Relaxed structures from a DFT study of N at the coincidence interface of Rh(111) with N-terminated wurtzite AlN(000-1)

They can include metastable forms and reference structures, such as a clean host or a free molecule. Learned potentials proposed many of the starting structures, and made any amorphous part.

A periodic cell (Al36N37Rh83), relaxed in r2SCAN with the first 30 atoms held:
156
Lattice="8.0621 4.6547 0 -8.0621 4.6547 0 0 0 25.6194" pbc="T T T"
N -0.891 1.541 21.264
N -3.59 3.099 21.264
N 1.785 3.099 21.264
N -6.266 4.657 21.264
N -0.891 4.657 21.264
N 4.484 4.657 21.264
N -3.579 6.196 21.264
N 1.796 6.196 21.264
N -0.902 7.754 21.264
Al -2.676 1.566 21.894
Al 2.699 1.566 21.894
Al -0.02 3.099 21.894
Al 5.354 3.098 21.894
Al -2.676 4.632 21.894
Al 2.699 4.632 21.894
Al 0.011 6.221 21.894
Al 2.667 7.753 21.894
Al 0.012 9.287 21.894
Rh -1.791 3.099 24.238
Rh 3.584 3.099 24.238
Rh 0.897 7.754 24.238
Rh -0.451 0.773 24.287
Rh -4.474 3.101 24.287
Rh 0.9 3.101 24.287
Rh -5.821 5.422 24.287
Rh -3.138 5.429 24.287
Rh -0.447 5.422 24.287
Rh 2.237 5.428 24.287
Rh 4.928 5.422 24.287
Rh -1.787 7.756 24.287
Rh -3.124 2.299 0.843
Rh -0.442 2.336 0.844
Rh 2.25 2.301 0.838
Rh -7.188 4.642 0.843
Rh -1.815 4.641 0.842
Rh 3.561 4.64 0.839
Rh -3.13 6.99 0.842
Rh -0.436 6.956 0.843
Rh 2.245 6.989 0.843
Rh -4.482 4.644 0.856
Rh 0.895 4.643 0.853
Rh 6.268 4.643 0.855
Rh -1.789 1.539 3.03
Rh 0.892 1.539 3.023
Rh -5.829 3.869 3.03
Rh -3.14 3.859 3.028
Rh -0.454 3.87 3.026
Rh 2.234 3.86 3.03
Rh 4.919 3.872 3.026
Rh -4.477 6.194 3.026
Rh -1.791 6.193 3.023
Rh 0.901 6.192 3.031
Rh 3.579 6.192 3.024
Rh -0.452 8.516 3.031
Rh -0.457 0.757 5.235
Rh -4.484 3.089 5.233
Rh -1.796 3.085 5.221
Rh 0.889 3.085 5.223
Rh 3.58 3.089 5.219
Rh -5.832 5.412 5.215
Rh -3.137 5.414 5.214
Rh -0.455 5.416 5.218
Rh 2.235 5.42 5.23
Rh 4.921 5.415 5.221
Rh -1.789 7.74 5.219
Rh 0.89 7.741 5.228
Rh -3.136 2.299 7.41
Rh -0.448 2.307 7.422
Rh 2.231 2.3 7.395
Rh -7.162 4.63 7.416
Rh -4.482 4.626 7.41
Rh -1.795 4.636 7.404
Rh 0.891 4.624 7.431
Rh 3.581 4.628 7.422
Rh 6.272 4.635 7.424
Rh 2.233 6.944 7.43
Rh -3.133 6.964 7.386
Rh -0.447 6.953 7.427
Rh -4.428 6.147 9.545
Rh -1.746 1.514 9.616
Rh 0.892 1.492 9.629
Rh -3.182 3.819 9.59
Rh 2.267 3.774 9.588
Rh -5.84 3.876 9.603
Rh -0.505 3.896 9.617
Rh 4.921 3.865 9.599
Rh -1.805 6.199 9.628
Rh 0.924 6.156 9.622
Rh 3.591 6.175 9.638
Rh -0.477 8.476 9.62
N 2.402 3.205 11.438
Rh -1.923 3.074 11.697
Rh 0.882 7.727 11.706
Rh -0.39 0.616 11.807
Rh -4.673 3.117 11.801
Rh -3.064 5.31 11.796
Rh 5.005 5.503 11.802
Rh -0.419 5.559 11.802
Rh -5.582 5.908 11.818
Rh -2.078 7.724 11.8
Rh 0.57 3.082 11.94
Rh 2.489 5.088 11.881
N -0.006 0.024 13.825
N -5.37 3.111 13.817
N -2.704 4.678 13.827
N -0.015 6.198 13.818
N 5.361 6.193 13.824
N -2.665 7.762 13.825
N 2.678 1.554 13.888
N 0.015 3.106 13.924
N 2.681 4.683 13.925
Al -0.909 1.549 14.392
Al -3.589 3.108 14.368
Al 1.814 3.115 14.434
Al 4.479 4.641 14.384
Al -6.272 4.664 14.371
Al -0.909 4.666 14.389
Al -3.588 6.23 14.373
Al 1.779 6.22 14.383
Al -0.892 7.767 14.368
N -0.903 1.556 16.296
N -3.58 3.106 16.279
N 1.798 3.107 16.325
N -6.276 4.652 16.285
N -0.904 4.658 16.294
N 4.483 4.652 16.295
N -3.582 6.217 16.288
N 1.781 6.223 16.294
N -0.889 7.762 16.281
Al -0.001 0.003 16.874
Al -5.376 3.109 16.872
Al -0.003 3.107 16.877
Al 5.38 3.106 16.874
Al -2.693 4.661 16.872
Al 2.689 4.668 16.873
Al -5.372 6.204 16.876
Al -0.004 6.212 16.877
Al 5.371 6.207 16.875
N 0 -0.001 18.775
N -2.688 1.554 18.776
N -5.374 3.105 18.774
N -0.003 3.104 18.778
N -2.689 4.653 18.774
N 2.689 4.658 18.777
N -5.373 6.204 18.777
N -0.001 6.208 18.777
N -2.686 7.758 18.776
Al -0.895 1.55 19.36
Al -3.586 3.103 19.361
Al 1.79 3.104 19.356
Al -6.269 4.656 19.361
Al -0.896 4.656 19.36
Al 4.48 4.657 19.36
Al -3.581 6.204 19.36
Al 1.793 6.206 19.36
Al -0.898 7.758 19.362

A periodic cell (Al36N37Rh84), relaxed in r2SCAN with the first 30 atoms held:
157
Lattice="8.0621 4.6547 0 -8.0621 4.6547 0 0 0 25.6194" pbc="T T T"
N -0.891 1.541 21.264
N -3.59 3.099 21.264
N 1.785 3.099 21.264
N -6.266 4.657 21.264
N -0.891 4.657 21.264
N 4.484 4.657 21.264
N -3.579 6.196 21.264
N 1.796 6.196 21.264
N -0.902 7.754 21.264
Al -2.676 1.566 21.894
Al 2.699 1.566 21.894
Al -0.02 3.099 21.894
Al 5.354 3.098 21.894
Al -2.676 4.632 21.894
Al 2.699 4.632 21.894
Al 0.011 6.221 21.894
Al 2.667 7.753 21.894
Al 0.012 9.287 21.894
Rh -1.791 3.099 24.238
Rh 3.584 3.099 24.238
Rh 0.897 7.754 24.238
Rh -0.451 0.773 24.287
Rh -4.474 3.101 24.287
Rh 0.9 3.101 24.287
Rh -5.821 5.422 24.287
Rh -3.138 5.429 24.287
Rh -0.447 5.422 24.287
Rh 2.237 5.428 24.287
Rh 4.928 5.422 24.287
Rh -1.787 7.756 24.287
Rh -3.133 2.313 0.837
Rh -0.451 2.347 0.833
Rh 2.243 2.313 0.837
Rh -7.197 4.652 0.837
Rh -4.489 4.656 0.849
Rh -1.822 4.652 0.836
Rh 3.554 4.653 0.836
Rh 6.26 4.655 0.848
Rh -3.138 7.001 0.838
Rh -0.445 6.966 0.838
Rh 2.236 7.002 0.837
Rh 0.886 4.656 0.85
Rh -1.803 1.558 3.018
Rh 0.88 1.558 3.011
Rh -5.846 3.892 3.016
Rh -3.155 3.879 3.02
Rh -0.468 3.891 3.018
Rh 2.223 3.882 3.018
Rh 4.907 3.889 3.021
Rh -4.49 6.212 3.022
Rh -1.809 6.21 3.013
Rh 0.884 6.213 3.022
Rh 3.565 6.214 3.015
Rh -0.467 8.533 3.019
Rh -0.466 0.784 5.2
Rh -4.513 3.117 5.202
Rh -1.819 3.117 5.205
Rh 0.875 3.117 5.194
Rh 3.558 3.113 5.212
Rh -5.845 5.44 5.22
Rh -3.159 5.44 5.217
Rh -0.476 5.442 5.215
Rh 2.213 5.441 5.218
Rh 4.898 5.442 5.207
Rh -1.818 7.76 5.202
Rh 0.873 7.768 5.214
Rh -0.458 2.349 7.355
Rh -3.191 2.359 7.381
Rh 2.207 2.352 7.392
Rh 6.243 4.642 7.372
Rh -7.198 4.676 7.412
Rh -4.514 4.673 7.426
Rh -1.816 4.661 7.413
Rh 0.863 4.667 7.417
Rh 3.563 4.675 7.404
Rh -3.17 6.992 7.399
Rh -0.486 6.994 7.399
Rh 2.199 6.995 7.399
Rh -1.811 1.573 9.401
Rh 0.875 1.575 9.615
Rh -5.878 3.927 9.612
Rh -3.193 3.883 9.612
Rh -0.501 3.926 9.617
Rh 2.18 3.878 9.583
Rh 4.884 3.919 9.589
Rh -4.497 6.234 9.595
Rh -1.829 6.228 9.608
Rh 0.883 6.208 9.589
Rh 3.528 6.237 9.607
Rh -0.496 8.52 9.6
N -1.662 1.655 11.259
Rh 3.529 3.157 11.691
Rh -3.186 5.463 11.742
Rh 0.868 7.7 11.693
Rh -4.662 3.141 11.815
Rh 0.769 3.131 11.819
Rh 2.22 5.356 11.785
Rh -5.768 5.577 11.829
Rh -0.441 5.555 11.809
Rh -1.95 7.775 11.817
Rh -0.251 0.618 11.945
Rh 4.84 5.543 11.947
Rh -1.88 3.345 12.006
N -2.642 4.613 13.789
N 2.714 4.649 13.824
N 0.018 6.178 13.842
N -5.326 3.087 13.862
N 0.047 3.081 13.866
N -8.036 4.655 13.913
N -5.355 6.161 13.859
N -2.631 7.728 13.861
N 5.375 6.153 13.956
Al -0.877 1.543 14.44
Al -3.566 3.074 14.42
Al 1.833 3.081 14.38
Al -6.236 4.626 14.408
Al -0.85 4.641 14.403
Al 4.499 4.601 14.43
Al -3.548 6.175 14.363
Al 1.821 6.191 14.379
Al -0.862 7.734 14.399
N -0.879 1.542 16.328
N -3.56 3.091 16.316
N 1.82 3.084 16.291
N -6.251 4.629 16.311
N -0.877 4.633 16.3
N 4.489 4.615 16.324
N -3.558 6.179 16.275
N 1.81 6.19 16.291
N -0.868 7.738 16.305
Al 0.027 3.088 16.888
Al -2.666 4.637 16.89
Al 2.7 4.636 16.888
Al -5.35 6.185 16.874
Al 0.022 6.189 16.883
Al 5.386 6.183 16.886
Al -2.664 7.727 16.884
Al 2.706 7.738 16.888
Al 0.02 9.292 16.889
N 0.013 3.093 18.783
N -2.674 4.643 18.783
N 2.696 4.642 18.783
N -5.36 6.195 18.774
N 0.013 6.194 18.78
N 5.384 6.193 18.783
N -2.676 7.739 18.78
N 2.697 7.743 18.784
N 0.012 9.296 18.785
Al -0.885 1.538 19.364
Al -3.575 3.09 19.365
Al 1.802 3.09 19.366
Al -6.258 4.645 19.364
Al -0.882 4.646 19.367
Al 4.49 4.642 19.363
Al -3.571 6.191 19.368
Al 1.803 6.192 19.368
Al -0.887 7.745 19.365

A periodic cell (Al36N37Rh84), relaxed in r2SCAN with the first 30 atoms held:
157
Lattice="8.0621 4.6547 0 -8.0621 4.6547 0 0 0 25.6194" pbc="T T T"
N -0.891 1.541 21.264
N -3.59 3.099 21.264
N 1.785 3.099 21.264
N -6.266 4.657 21.264
N -0.891 4.657 21.264
N 4.484 4.657 21.264
N -3.579 6.196 21.264
N 1.796 6.196 21.264
N -0.902 7.754 21.264
Al -2.676 1.566 21.894
Al 2.699 1.566 21.894
Al -0.02 3.099 21.894
Al 5.354 3.098 21.894
Al -2.676 4.632 21.894
Al 2.699 4.632 21.894
Al 0.011 6.221 21.894
Al 2.667 7.753 21.894
Al 0.012 9.287 21.894
Rh -1.791 3.099 24.238
Rh 3.584 3.099 24.238
Rh 0.897 7.754 24.238
Rh -0.451 0.773 24.287
Rh -4.474 3.101 24.287
Rh 0.9 3.101 24.287
Rh -5.821 5.422 24.287
Rh -3.138 5.429 24.287
Rh -0.447 5.422 24.287
Rh 2.237 5.428 24.287
Rh 4.928 5.422 24.287
Rh -1.787 7.756 24.287
Rh -3.125 2.315 0.839
Rh 2.25 2.317 0.837
Rh -0.443 2.351 0.84
Rh -7.188 4.657 0.839
Rh -1.814 4.656 0.838
Rh 3.56 4.656 0.837
Rh -3.13 7.005 0.836
Rh -0.437 6.972 0.838
Rh 2.244 7.005 0.84
Rh -4.481 4.659 0.851
Rh 0.893 4.66 0.851
Rh 6.268 4.659 0.851
Rh -1.789 1.564 3.023
Rh 0.892 1.566 3.018
Rh -5.828 3.897 3.022
Rh -3.141 3.886 3.023
Rh -0.457 3.897 3.021
Rh 2.233 3.887 3.022
Rh 4.919 3.897 3.023
Rh -4.477 6.22 3.022
Rh -1.796 6.22 3.015
Rh 0.898 6.22 3.024
Rh 3.579 6.22 3.016
Rh -0.453 8.542 3.024
Rh -0.455 0.796 5.221
Rh -4.486 3.125 5.221
Rh -1.793 3.125 5.215
Rh 0.889 3.121 5.216
Rh 3.574 3.126 5.21
Rh -3.138 5.448 5.211
Rh -5.831 5.452 5.212
Rh -0.45 5.451 5.216
Rh 2.238 5.452 5.215
Rh 4.921 5.455 5.212
Rh -1.794 7.78 5.208
Rh 0.891 7.777 5.215
Rh -3.144 2.348 7.404
Rh -0.454 2.347 7.398
Rh 2.23 2.37 7.406
Rh -7.159 4.687 7.398
Rh -4.476 4.668 7.411
Rh -1.795 4.677 7.397
Rh 0.888 4.685 7.42
Rh 3.576 4.683 7.398
Rh 6.269 4.681 7.423
Rh -3.143 7.007 7.365
Rh -0.458 7.021 7.402
Rh 2.229 7.005 7.397
Rh -4.543 6.198 9.543
Rh -1.757 1.582 9.606
Rh 0.884 1.595 9.624
Rh -5.835 3.93 9.601
Rh -3.156 3.851 9.602
Rh -0.467 3.938 9.591
Rh 2.187 3.911 9.604
Rh 4.904 3.987 9.577
Rh -1.753 6.213 9.568
Rh 3.572 6.243 9.615
Rh 0.915 6.254 9.601
Rh -0.444 8.569 9.589
N -3.218 6.988 10.802
Rh -1.762 3.159 11.696
Rh 0.875 7.807 11.704
Rh -0.391 0.743 11.807
Rh 0.791 3.145 11.813
Rh -4.61 3.167 11.829
Rh 2.268 5.447 11.765
Rh -0.361 5.554 11.842
Rh 4.978 5.641 11.844
Rh 3.528 3.265 11.906
Rh -3.075 5.318 11.893
Rh -5.795 5.572 11.854
Rh -1.842 7.875 11.916
N 0.014 3.071 13.84
N 2.7 4.6 13.784
N -0.02 9.287 13.834
N -2.703 4.644 13.871
N -5.394 6.144 13.882
N -0.004 6.146 13.866
N 5.356 6.166 13.875
N -2.657 7.73 13.921
N 2.711 7.719 13.851
Al -0.903 1.524 14.385
Al -3.58 3.077 14.401
Al 1.786 3.06 14.391
Al -6.282 4.603 14.387
Al -0.9 4.613 14.392
Al 4.487 4.624 14.407
Al -3.596 6.183 14.422
Al 1.801 6.16 14.363
Al -0.874 7.714 14.421
N -0.897 1.53 16.294
N -3.576 3.08 16.304
N 1.797 3.079 16.294
N -6.278 4.617 16.296
N -0.9 4.621 16.299
N 4.473 4.626 16.307
N -3.588 6.186 16.316
N 1.798 6.173 16.276
N -0.879 7.729 16.315
Al 0.001 3.077 16.88
Al -2.688 4.631 16.887
Al 2.688 4.628 16.886
Al -5.381 6.175 16.88
Al 0.008 6.172 16.877
Al 5.375 6.182 16.881
Al -2.682 7.734 16.884
Al 2.689 7.727 16.874
Al 0.001 9.288 16.886
N 0.001 3.086 18.778
N -2.686 4.638 18.783
N 2.688 4.637 18.781
N -5.376 6.189 18.779
N 0.005 6.187 18.776
N 5.377 6.191 18.78
N -2.686 7.742 18.782
N 2.686 7.738 18.775
N 0.001 9.294 18.782
Al -0.894 1.535 19.365
Al -3.585 3.087 19.363
Al 1.789 3.086 19.365
Al -6.269 4.639 19.364
Al -0.893 4.641 19.364
Al 4.482 4.641 19.364
Al -3.582 6.19 19.363
Al 1.794 6.188 19.366
Al -0.895 7.741 19.362

A periodic cell (Al36N37Rh84), relaxed in r2SCAN with the first 30 atoms held:
157
Lattice="8.0621 4.6547 0 -8.0621 4.6547 0 0 0 25.6194" pbc="T T T"
N -0.891 1.541 21.264
N -3.59 3.099 21.264
N 1.785 3.099 21.264
N -6.266 4.657 21.264
N -0.891 4.657 21.264
N 4.484 4.657 21.264
N -3.579 6.196 21.264
N 1.796 6.196 21.264
N -0.902 7.754 21.264
Al -2.676 1.566 21.894
Al 2.699 1.566 21.894
Al -0.02 3.099 21.894
Al 5.354 3.098 21.894
Al -2.676 4.632 21.894
Al 2.699 4.632 21.894
Al 0.011 6.221 21.894
Al 2.667 7.753 21.894
Al 0.012 9.287 21.894
Rh -1.791 3.099 24.238
Rh 3.584 3.099 24.238
Rh 0.897 7.754 24.238
Rh -0.451 0.773 24.287
Rh -4.474 3.101 24.287
Rh 0.9 3.101 24.287
Rh -5.821 5.422 24.287
Rh -3.138 5.429 24.287
Rh -0.447 5.422 24.287
Rh 2.237 5.428 24.287
Rh 4.928 5.422 24.287
Rh -1.787 7.756 24.287
Rh -3.146 2.297 0.831
Rh -0.465 2.333 0.832
Rh 2.227 2.298 0.834
Rh -7.211 4.639 0.831
Rh -4.504 4.641 0.845
Rh -1.835 4.638 0.833
Rh 0.871 4.642 0.845
Rh 3.539 4.638 0.833
Rh 6.246 4.641 0.845
Rh -3.153 6.987 0.833
Rh -0.46 6.953 0.833
Rh 2.222 6.988 0.833
Rh -1.829 1.532 3.014
Rh 0.852 1.532 3.006
Rh -3.181 3.848 3.009
Rh -5.87 3.865 3.012
Rh -0.495 3.865 3.014
Rh 2.193 3.854 3.012
Rh 4.879 3.864 3.012
Rh -4.516 6.186 3.012
Rh -1.837 6.186 3.006
Rh 0.857 6.188 3.011
Rh 3.538 6.186 3.006
Rh -0.496 8.51 3.012
Rh -0.509 0.75 5.204
Rh -4.547 3.077 5.197
Rh -1.854 3.077 5.199
Rh 0.833 3.077 5.197
Rh 3.517 3.072 5.197
Rh -5.89 5.405 5.204
Rh -3.199 5.401 5.195
Rh -0.514 5.407 5.202
Rh 2.171 5.405 5.2
Rh 4.862 5.405 5.194
Rh -1.857 7.728 5.198
Rh 0.827 7.736 5.196
Rh -3.225 2.302 7.367
Rh -0.522 2.295 7.386
Rh 2.151 2.297 7.388
Rh -7.249 4.628 7.399
Rh -4.568 4.626 7.393
Rh -1.867 4.62 7.38
Rh 0.821 4.628 7.396
Rh 3.504 4.621 7.365
Rh 6.195 4.621 7.39
Rh -3.222 6.93 7.375
Rh -0.534 6.953 7.385
Rh 2.142 6.954 7.376
Rh -1.863 1.519 9.525
Rh -3.262 3.821 9.545
Rh 4.834 3.804 9.492
Rh 3.454 6.202 9.521
Rh 0.789 1.516 9.623
Rh 2.131 3.819 9.565
Rh -5.944 3.878 9.597
Rh -0.534 3.862 9.564
Rh -4.555 6.147 9.578
Rh -1.881 6.153 9.592
Rh 0.821 6.161 9.58
Rh -0.565 8.482 9.586
Rh 4.716 5.336 11.541
Rh 3.467 3.033 11.669
Rh -1.938 3.104 11.663
Rh 0.775 7.704 11.682
Rh -4.708 3.065 11.808
Rh 0.688 3.077 11.817
Rh -3.192 5.305 11.78
Rh 2.174 5.291 11.789
Rh -5.877 5.476 11.803
Rh -0.491 5.485 11.78
Rh -2.012 7.685 11.794
Rh -0.507 0.634 11.932
N -2.144 1.516 12.728
N -2.642 4.69 13.833
N 2.751 4.707 13.829
N -5.336 6.205 13.822
N 0.04 6.215 13.815
N 0.049 0.033 13.921
N -5.269 3.099 13.869
N 0.106 3.126 13.89
N -2.609 7.785 13.855
N -2.51 1.582 14.057
Al 1.88 3.135 14.378
Al -3.529 3.187 14.446
Al -6.197 4.648 14.383
Al 4.52 4.634 14.414
Al -0.838 4.667 14.376
Al -3.532 6.234 14.364
Al 1.837 6.228 14.376
Al -0.839 7.769 14.394
Al -0.674 1.593 14.569
N -3.522 3.112 16.323
N 1.86 3.121 16.296
N -6.216 4.656 16.297
N -0.852 4.661 16.293
N 4.531 4.675 16.302
N -3.54 6.224 16.282
N 1.832 6.222 16.29
N -0.843 7.768 16.306
N -0.813 1.573 16.408
Al -2.63 1.564 16.917
Al -5.328 3.108 16.887
Al 0.073 3.142 16.917
Al -7.997 4.644 16.916
Al -2.638 4.678 16.888
Al 2.734 4.675 16.884
Al -5.326 6.215 16.879
Al 0.043 6.214 16.881
Al -2.639 7.766 16.881
N -2.658 1.557 18.798
N -5.346 3.105 18.781
N 0.036 3.12 18.8
N -8.027 4.65 18.8
N -2.658 4.663 18.782
N 2.718 4.663 18.779
N -5.347 6.211 18.777
N 0.028 6.211 18.778
N -2.662 7.763 18.777
Al -0.861 1.555 19.368
Al -3.56 3.11 19.37
Al 1.823 3.11 19.372
Al -6.238 4.659 19.372
Al -0.869 4.666 19.374
Al 4.506 4.66 19.371
Al -3.558 6.21 19.367
Al 1.817 6.208 19.368
Al -0.874 7.758 19.37

A periodic cell (Al36N37Rh84), relaxed in r2SCAN with the first 30 atoms held:
157
Lattice="8.0621 4.6547 0 -8.0621 4.6547 0 0 0 25.6194" pbc="T T T"
N -0.891 1.541 21.264
N -3.59 3.099 21.264
N 1.785 3.099 21.264
N -6.266 4.657 21.264
N -0.891 4.657 21.264
N 4.484 4.657 21.264
N -3.579 6.196 21.264
N 1.796 6.196 21.264
N -0.902 7.754 21.264
Al -2.676 1.566 21.894
Al 2.699 1.566 21.894
Al -0.02 3.099 21.894
Al 5.354 3.098 21.894
Al -2.676 4.632 21.894
Al 2.699 4.632 21.894
Al 0.011 6.221 21.894
Al 2.667 7.753 21.894
Al 0.012 9.287 21.894
Rh -1.791 3.099 24.238
Rh 3.584 3.099 24.238
Rh 0.897 7.754 24.238
Rh -0.451 0.773 24.287
Rh -4.474 3.101 24.287
Rh 0.9 3.101 24.287
Rh -5.821 5.422 24.287
Rh -3.138 5.429 24.287
Rh -0.447 5.422 24.287
Rh 2.237 5.428 24.287
Rh 4.928 5.422 24.287
Rh -1.787 7.756 24.287
Rh -3.124 2.306 0.838
Rh -0.442 2.341 0.837
Rh 2.252 2.307 0.837
Rh -7.188 4.647 0.837
Rh -1.813 4.646 0.837
Rh 3.562 4.648 0.837
Rh 6.27 4.649 0.848
Rh -3.129 6.996 0.838
Rh -0.437 6.961 0.837
Rh 2.245 6.997 0.837
Rh -4.48 4.649 0.851
Rh 0.895 4.649 0.851
Rh -1.786 1.547 3.021
Rh 0.895 1.547 3.013
Rh -5.828 3.881 3.02
Rh -3.139 3.867 3.021
Rh -0.452 3.88 3.02
Rh 2.236 3.868 3.021
Rh 4.923 3.88 3.022
Rh -4.472 6.202 3.02
Rh -1.793 6.201 3.013
Rh 0.901 6.202 3.02
Rh 3.581 6.203 3.013
Rh -0.451 8.523 3.022
Rh -0.444 0.772 5.208
Rh -4.481 3.099 5.215
Rh -1.795 3.101 5.21
Rh 0.893 3.098 5.211
Rh 3.579 3.096 5.21
Rh -5.824 5.425 5.215
Rh -3.138 5.425 5.215
Rh -0.45 5.426 5.21
Rh 2.237 5.425 5.211
Rh 4.921 5.43 5.208
Rh -1.795 7.747 5.209
Rh 0.897 7.752 5.209
Rh -3.147 2.327 7.402
Rh -0.437 2.318 7.389
Rh 2.24 2.332 7.394
Rh -1.787 4.642 7.395
Rh 0.894 4.65 7.412
Rh -7.161 4.656 7.401
Rh -4.481 4.651 7.42
Rh 3.579 4.663 7.389
Rh 6.268 4.65 7.374
Rh -3.135 6.968 7.4
Rh -0.46 6.969 7.389
Rh 2.228 6.976 7.394
Rh -1.768 1.614 9.547
Rh 4.852 3.865 9.544
Rh -0.407 8.47 9.547
Rh 0.924 1.562 9.611
Rh -5.828 3.906 9.603
Rh -3.164 3.856 9.602
Rh -0.447 3.902 9.597
Rh 2.212 3.862 9.597
Rh -4.453 6.189 9.602
Rh -1.797 6.165 9.611
Rh 0.915 6.185 9.596
Rh 3.55 6.222 9.611
N 6.267 4.651 10.776
Rh 3.525 3.076 11.71
Rh -1.786 3.161 11.71
Rh 0.94 7.714 11.71
Rh -4.582 3.108 11.823
Rh 0.77 3.094 11.818
Rh -3.097 5.336 11.821
Rh 2.3 5.32 11.817
Rh -5.768 5.508 11.823
Rh -0.392 5.531 11.818
Rh -0.32 0.666 11.928
Rh 4.949 5.593 11.926
Rh -1.945 7.692 11.925
N -5.354 3.097 13.846
N 0.011 3.101 13.846
N -2.698 4.667 13.844
N 2.679 4.657 13.844
N -5.386 6.183 13.845
N -0.004 6.189 13.845
N -0.006 0.031 13.917
N 5.345 6.178 13.917
N -2.653 7.739 13.916
Al -0.91 1.567 14.418
Al -3.582 3.106 14.399
Al 1.791 3.095 14.383
Al -6.265 4.644 14.399
Al 4.467 4.627 14.417
Al -0.899 4.651 14.383
Al -3.591 6.198 14.398
Al 1.794 6.202 14.383
Al -0.872 7.753 14.418
N -0.903 1.559 16.317
N -3.579 3.102 16.304
N 1.796 3.097 16.293
N -6.269 4.644 16.304
N -0.899 4.647 16.293
N 4.471 4.637 16.317
N -3.589 6.203 16.303
N 1.791 6.205 16.293
N -0.881 7.752 16.317
Al 0.002 0.002 16.885
Al 0.002 3.103 16.883
Al 2.682 4.649 16.884
Al -2.687 4.652 16.883
Al -5.376 6.2 16.883
Al 0.003 6.197 16.883
Al 5.368 6.199 16.884
Al -2.683 7.748 16.884
Al 2.689 7.752 16.883
N 0.001 3.101 18.781
N -2.686 4.65 18.781
N 2.685 4.649 18.781
N -5.375 6.203 18.781
N 0.002 6.2 18.781
N 5.373 6.202 18.783
N -2.686 7.751 18.783
N 2.687 7.752 18.781
N 0.002 9.306 18.783
Al -0.895 1.547 19.362
Al -3.585 3.099 19.364
Al 1.789 3.099 19.365
Al -6.269 4.652 19.364
Al -0.894 4.652 19.365
Al 4.48 4.65 19.362
Al -3.582 6.2 19.364
Al 1.793 6.199 19.365
Al -0.896 7.753 19.362
